Relaxed structures from a DFT study of an adatom of N on free-standing monolayer 2H-MoTe2

They can include metastable forms and reference structures, such as a clean host or a free molecule. Learned potentials proposed many of the starting structures, and made any amorphous part.

A slab (Mo36NTe72, charge +1, net moment 2 μB), relaxed in rev-vdW-DF2:
109
Lattice="21.2289 0 0 -10.6145 18.3848 0 0 0 20" pbc="T T F"
Te 3.543 2.044 8.106
Te 7.076 2.043 8.109
Te 10.613 2.043 8.104
Te 14.151 2.044 8.106
Te 17.686 2.045 8.102
Te 0 2.063 8.079
Te -1.775 5.1 8.107
Te 1.775 5.099 8.108
Te 5.309 5.106 8.108
Te 8.846 5.107 8.101
Te 12.382 5.107 8.099
Te 15.92 5.107 8.105
Te -3.541 8.169 8.107
Te 0 8.161 8.115
Te 3.54 8.168 8.108
Te 7.077 8.17 8.103
Te 10.614 8.17 8.1
Te 14.151 8.171 8.103
Te -5.311 11.235 8.109
Te -1.771 11.235 8.108
Te 1.77 11.234 8.107
Te 5.31 11.235 8.108
Te 8.846 11.234 8.107
Te 12.383 11.234 8.107
Te -7.086 14.299 8.112
Te -3.548 14.305 8.118
Te -0.001 14.301 8.108
Te 3.546 14.305 8.115
Te 7.086 14.299 8.108
Te 10.615 14.294 8.106
Te -8.827 17.353 8.081
Te -5.312 17.372 8.113
Te -1.772 17.366 8.11
Te 1.769 17.366 8.108
Te 5.311 17.372 8.108
Te 8.829 17.353 8.079
Mo 0 0 9.803
Mo 3.531 0.01 9.931
Mo 7.074 0.004 9.924
Mo 10.614 0.004 9.919
Mo 14.154 0.004 9.92
Mo 17.697 0.01 9.927
Mo 1.775 3.054 9.928
Mo 5.309 3.065 9.922
Mo 8.847 3.067 9.916
Mo 12.381 3.068 9.914
Mo 15.92 3.065 9.918
Mo 19.453 3.054 9.926
Mo 0 6.109 9.92
Mo 3.54 6.125 9.921
Mo 7.08 6.128 9.916
Mo 10.615 6.128 9.912
Mo 14.149 6.128 9.914
Mo 17.688 6.125 9.919
Mo -1.773 9.19 9.918
Mo 1.772 9.19 9.918
Mo 5.311 9.19 9.917
Mo 8.847 9.189 9.915
Mo 12.381 9.189 9.915
Mo 15.918 9.19 9.917
Mo -3.542 12.255 9.92
Mo 0 12.256 9.918
Mo 3.542 12.255 9.918
Mo 7.08 12.256 9.92
Mo 10.614 12.255 9.921
Mo 14.148 12.255 9.922
Mo -5.324 15.33 9.924
Mo -1.77 15.325 9.921
Mo 1.769 15.325 9.919
Mo 5.324 15.33 9.92
Mo 8.857 15.321 9.929
Mo 12.371 15.321 9.931
Te 7.084 2.05 11.732
Te 10.615 2.047 11.728
Te 14.144 2.049 11.728
Te 3.554 2.054 11.746
Te 17.673 2.053 11.742
Te -1.778 5.114 11.738
Te 1.776 5.115 11.739
Te 5.316 5.111 11.73
Te 8.849 5.109 11.727
Te 12.38 5.109 11.726
Te 15.912 5.111 11.728
Te -3.542 8.172 11.729
Te 0 8.166 11.724
Te 3.541 8.172 11.729
Te 7.079 8.169 11.728
Te 10.614 8.167 11.726
Te 14.149 8.168 11.727
Te -5.308 11.231 11.731
Te -1.769 11.234 11.729
Te 1.77 11.234 11.729
Te 5.307 11.231 11.729
Te 8.846 11.224 11.73
Te 12.382 11.224 11.731
Te -7.075 14.287 11.743
Te -3.542 14.301 11.728
Te 0 14.299 11.73
Te 3.542 14.301 11.725
Te 7.073 14.288 11.74
Te 10.613 14.279 11.745
Te -5.297 17.367 11.743
Te -1.766 17.366 11.732
Te 1.766 17.366 11.73
Te 5.296 17.367 11.739
Te -0.001 2.176 11.81
Te -8.73 17.295 11.818
Te 8.726 17.295 11.816
N 10.612 18.381 11.921

A slab (Mo36NTe72, net moment 1 μB), relaxed in rev-vdW-DF2:
109
Lattice="21.2289 0 0 -10.6145 18.3848 0 0 0 20" pbc="T T F"
Te 10.594 2.046 8.024
Te 14.131 2.045 8
Te -0.01 2.069 8.022
Te 17.675 2.051 8.022
Te -1.772 5.135 8.005
Te 8.829 5.109 8.042
Te 12.365 5.117 8.027
Te 15.908 5.124 8
Te -3.539 8.183 8.023
Te 0.012 8.169 8.03
Te 10.604 8.183 8.042
Te 14.139 8.187 8.024
Te -5.305 11.238 8.031
Te -1.764 11.236 8.027
Te 1.78 11.229 8.045
Te 0.002 14.294 8.027
Te 3.547 14.291 8.03
Te -1.772 17.36 8.032
Te 1.759 17.358 8.024
Te 5.283 17.353 8.006
Te 8.82 17.359 8.022
Te 3.531 1.997 8.105
Te 7.05 2.04 8.084
Te 1.778 5.069 8.094
Te 5.299 5.09 8.066
Te 3.545 8.158 8.052
Te 7.075 8.171 8.067
Te 5.322 11.236 8.052
Te 8.855 11.25 8.066
Te 12.373 11.259 8.083
Te -7.074 14.306 8.08
Te -3.547 14.305 8.074
Te 7.114 14.311 8.095
Te 10.65 14.326 8.104
Te -5.313 17.358 8.082
Te -8.904 17.396 8.348
Mo 10.611 0.003 9.836
Mo 14.144 0.008 9.821
Mo -1.772 3.115 9.819
Mo 12.372 3.062 9.824
Mo 15.887 3.084 9.807
Mo -0.022 6.137 9.847
Mo 10.6 6.136 9.846
Mo 14.149 6.139 9.824
Mo 17.68 6.132 9.821
Mo -1.759 9.194 9.836
Mo 15.917 9.193 9.836
Mo 0.001 12.256 9.842
Mo 1.773 15.311 9.836
Mo 5.29 15.335 9.848
Mo 7.033 18.361 9.82
Mo 20.985 0.142 9.914
Mo 1.757 3.01 9.915
Mo 5.278 3.069 9.9
Mo 8.849 3.072 9.856
Mo 3.552 6.13 9.878
Mo 7.071 6.118 9.869
Mo 1.772 9.183 9.852
Mo 5.299 9.197 9.867
Mo 8.852 9.201 9.869
Mo 12.379 9.184 9.856
Mo -7.04 12.247 9.871
Mo -3.53 12.233 9.851
Mo 7.083 12.244 9.878
Mo 3.548 12.259 9.853
Mo 10.595 12.278 9.899
Mo -5.31 15.322 9.902
Mo -1.745 15.325 9.851
Mo 8.888 15.358 9.915
Mo -3.513 18.358 9.871
Mo 3.648 0.006 9.975
Mo 12.434 15.219 9.974
Te 14.143 2.052 11.631
Te 17.658 2.062 11.6
Te 12.384 5.106 11.634
Te 15.909 5.111 11.63
Te -3.538 8.167 11.636
Te 1.773 17.365 11.636
Te 7.091 2.043 11.67
Te 10.623 2.043 11.651
Te -0.074 2.128 11.737
Te -1.795 5.129 11.651
Te 1.752 5.115 11.666
Te 5.31 5.115 11.7
Te 8.851 5.107 11.671
Te -0.004 8.174 11.659
Te 3.533 8.177 11.68
Te 7.075 8.172 11.67
Te 10.617 8.165 11.671
Te 14.156 8.163 11.651
Te -5.28 11.202 11.672
Te -1.755 11.224 11.657
Te 1.77 11.235 11.654
Te 5.3 11.237 11.68
Te 8.84 11.228 11.7
Te 12.391 11.222 11.669
Te -6.995 14.204 11.749
Te -3.5 14.277 11.662
Te 0.017 14.293 11.658
Te 3.534 14.302 11.66
Te 7.062 14.311 11.666
Te -5.185 17.34 11.749
Te -1.727 17.356 11.672
Te 5.277 17.375 11.652
Te 8.739 17.384 11.739
Te 3.535 2.049 11.753
Te 10.608 14.297 11.753
N -10.189 18.139 11.906
Te -8.439 17.125 12

A slab (Mo36NTe72, charge -1), relaxed in rev-vdW-DF2:
109
Lattice="21.2289 0 0 -10.6145 18.3848 0 0 0 20" pbc="T T F"
Te 7.09 2.039 8.031
Te 5.311 5.12 8.031
Te 1.769 5.157 8.023
Te -5.265 17.338 8.024
Te 3.52 2.032 8.104
Te 10.633 2.044 8.057
Te 14.181 2.038 8.133
Te 17.692 2.003 8.132
Te -0.006 2.078 8.056
Te 8.859 5.114 8.073
Te 12.401 5.11 8.078
Te 15.935 5.096 8.103
Te -3.54 8.162 8.091
Te -0.012 8.181 8.063
Te 3.536 8.186 8.07
Te 7.087 8.186 8.056
Te 10.626 8.184 8.078
Te 14.157 8.174 8.116
Te -5.316 11.239 8.091
Te -1.775 11.232 8.089
Te 1.765 11.241 8.058
Te 5.303 11.238 8.059
Te 8.855 11.262 8.133
Te 12.38 11.252 8.103
Te -3.536 14.284 8.063
Te 0.003 14.293 8.058
Te 3.554 14.309 8.12
Te 7.073 14.304 8.103
Te 10.581 14.32 8.131
Te -8.819 17.341 8.057
Te -1.758 17.354 8.07
Te 1.769 17.358 8.059
Te 5.31 17.359 8.103
Te -1.77 5.073 8.156
Te -7.106 14.316 8.157
Te 8.925 17.409 8.459
Mo 5.351 3.089 9.838
Mo 7.074 0.004 9.858
Mo 10.627 0.005 9.87
Mo 8.852 3.047 9.859
Mo 12.37 3.075 9.891
Mo 15.962 3.082 9.938
Mo 1.713 3.183 9.86
Mo 3.541 6.125 9.857
Mo 7.065 6.142 9.858
Mo 10.633 6.139 9.882
Mo 14.159 6.111 9.908
Mo 17.669 6.142 9.921
Mo 0.048 6.166 9.888
Mo -5.287 9.204 9.908
Mo -1.767 9.185 9.893
Mo 1.75 9.208 9.873
Mo 5.318 9.2 9.87
Mo 8.848 9.175 9.891
Mo 12.372 9.206 9.908
Mo 3.532 12.225 9.884
Mo 14.153 12.231 9.921
Mo -3.544 12.262 9.893
Mo 0.011 12.263 9.88
Mo 7.02 12.254 9.903
Mo 10.65 12.282 9.938
Mo -5.25 15.344 9.888
Mo -1.765 15.297 9.873
Mo 1.738 15.331 9.885
Mo 5.328 15.333 9.936
Mo -7.002 18.277 9.86
Mo 3.509 18.337 9.903
Mo 17.533 0.032 10.011
Mo 0.323 0.187 9.96
Mo 19.458 2.994 9.961
Mo 8.794 15.167 10.01
Mo 12.321 15.355 9.962
Te 3.543 2.046 11.584
Te 7.075 2.047 11.667
Te 10.603 2.041 11.688
Te 14.139 2.038 11.691
Te -1.743 5.121 11.691
Te 5.311 5.104 11.667
Te 8.839 5.103 11.658
Te 12.376 5.106 11.709
Te 15.921 5.118 11.744
Te 1.79 5.152 11.714
Te -3.528 8.182 11.724
Te 0.007 8.188 11.705
Te 3.537 8.17 11.662
Te 7.069 8.161 11.687
Te 10.61 8.165 11.709
Te 14.156 8.173 11.701
Te -5.293 11.239 11.724
Te -1.762 11.239 11.689
Te 1.76 11.23 11.698
Te 5.278 11.202 11.71
Te 8.834 11.225 11.691
Te 12.393 11.228 11.744
Te -7.052 14.315 11.691
Te -3.52 14.297 11.706
Te -0.009 14.294 11.698
Te 3.507 14.281 11.683
Te -5.259 17.359 11.715
Te -1.771 17.363 11.662
Te 1.726 17.355 11.711
Te 0.067 2.141 11.788
Te 17.686 2.053 11.806
Te 6.995 14.203 11.795
Te 10.621 14.29 11.806
Te 5.184 17.34 11.795
Te -8.729 17.372 11.788
N 10.209 18.151 11.92
Te 8.464 17.142 11.977

A slab (Mo36NTe72, charge -2, net moment 1 μB), relaxed in rev-vdW-DF2:
109
Lattice="21.2289 0 0 -10.6145 18.3848 0 0 0 20" pbc="T T F"
Te 7.092 2.043 8.032
Te 5.313 5.129 8.036
Te 1.766 5.155 8.032
Te -5.256 17.339 8.037
Te 3.521 2.047 8.108
Te 10.64 2.048 8.057
Te 14.193 2.032 8.138
Te 17.702 1.99 8.143
Te -0.004 2.072 8.067
Te 8.862 5.124 8.072
Te 12.403 5.116 8.079
Te 15.937 5.093 8.109
Te -3.541 8.154 8.093
Te -0.017 8.173 8.068
Te 3.53 8.184 8.068
Te 7.088 8.198 8.06
Te 10.624 8.203 8.089
Te 14.154 8.177 8.116
Te -5.316 11.232 8.099
Te -1.774 11.221 8.083
Te 1.757 11.232 8.056
Te 5.289 11.231 8.064
Te 8.844 11.29 8.144
Te 12.371 11.273 8.113
Te -7.063 14.295 8.105
Te -3.529 14.279 8.065
Te 0.001 14.282 8.051
Te 3.545 14.301 8.128
Te 7.031 14.284 8.066
Te -8.787 17.344 8.08
Te 5.311 17.344 8.105
Te -1.748 17.352 8.06
Te 1.772 17.351 8.055
Te -1.77 5.061 8.17
Te 10.587 14.379 8.207
Te 8.947 17.388 8.526
Mo 5.354 3.097 9.84
Mo 7.099 0.004 9.853
Mo 10.631 0.002 9.864
Mo 8.855 3.054 9.855
Mo 12.378 3.078 9.889
Mo 15.97 3.08 9.944
Mo 1.712 3.189 9.872
Mo 3.539 6.133 9.86
Mo 10.635 6.146 9.883
Mo 14.158 6.115 9.911
Mo 17.668 6.142 9.927
Mo 0.046 6.164 9.895
Mo 7.071 6.151 9.859
Mo -5.287 9.193 9.909
Mo -1.772 9.182 9.895
Mo 1.747 9.205 9.874
Mo 5.306 9.192 9.872
Mo 8.839 9.196 9.897
Mo 12.381 9.218 9.913
Mo 3.514 12.212 9.887
Mo -7.066 12.256 9.922
Mo -3.531 12.252 9.89
Mo 0.004 12.254 9.878
Mo 6.985 12.269 9.913
Mo 10.641 12.287 9.948
Mo -5.257 15.316 9.886
Mo -1.754 15.296 9.867
Mo 1.722 15.323 9.882
Mo 5.325 15.313 9.945
Mo -6.977 18.31 9.872
Mo 3.507 18.325 9.902
Mo 17.514 0.029 10.02
Mo 0.377 0.218 9.994
Mo 19.465 2.985 9.979
Mo 8.649 15.119 10.029
Mo -8.743 15.354 9.962
Te 3.553 2.063 11.599
Te 7.083 2.049 11.662
Te 10.608 2.042 11.678
Te 14.144 2.03 11.688
Te -1.745 5.118 11.698
Te 5.316 5.112 11.665
Te 8.843 5.108 11.657
Te 12.377 5.108 11.708
Te 15.919 5.117 11.747
Te 1.792 5.158 11.721
Te -3.529 8.179 11.729
Te 0.003 8.187 11.707
Te 3.531 8.17 11.668
Te 7.069 8.17 11.689
Te 10.609 8.18 11.704
Te 14.155 8.176 11.706
Te -5.289 11.235 11.715
Te -1.762 11.233 11.692
Te 1.748 11.223 11.701
Te 5.259 11.191 11.714
Te 12.391 11.249 11.744
Te 8.821 11.252 11.698
Te -6.999 14.293 11.741
Te -3.508 14.293 11.695
Te -0.014 14.285 11.697
Te 3.488 14.274 11.68
Te 1.724 17.349 11.706
Te -5.233 17.356 11.703
Te -1.759 17.36 11.659
Te 17.688 2.041 11.817
Te 0.075 2.15 11.818
Te 10.637 14.358 11.75
Te 5.173 17.331 11.803
Te -8.668 17.361 11.79
Te 6.935 14.175 11.861
N 10.192 18.128 11.879
Te 8.454 17.12 11.968
